Relaxed point defects in Rb3HoO3 (C2/m)

Each is one defect in a periodic cell, named by the atoms that it adds and removes. Nearby atoms may have rearranged, and its site needn't be the most stable one. Unless it was free, the lattice is the bulk crystal's, which may come from another functional.

One interstitial O atom (Ho2O7Rb6), relaxed in r2SCAN with the lattice free:
15
Lattice="1.1468 -0.2992 -7.359 -3.6998 -6.2363 -0.2407 -3.8389 6.3257 0.2629" pbc="T T T"
Rb -2.856 -3.763 -7.176
Rb -3.96 -0.212 -6.234
O -1.349 -1.89 -5.867
O -1.638 1.499 -5.667
Ho -0.687 -0.197 -4.843
O -6.093 0.041 -4.7
Rb -3.067 3.018 -3.842
Rb -2.879 -2.893 -3.45
O -0.595 -0.597 -2.705
Ho -5.991 -0.077 -2.545
O -4.71 1.736 -2.066
O -4.976 -1.721 -1.823
O -5.877 1.684 -1.118
Rb -2.605 0.014 -1.021
Rb -4.043 3.624 -0.102
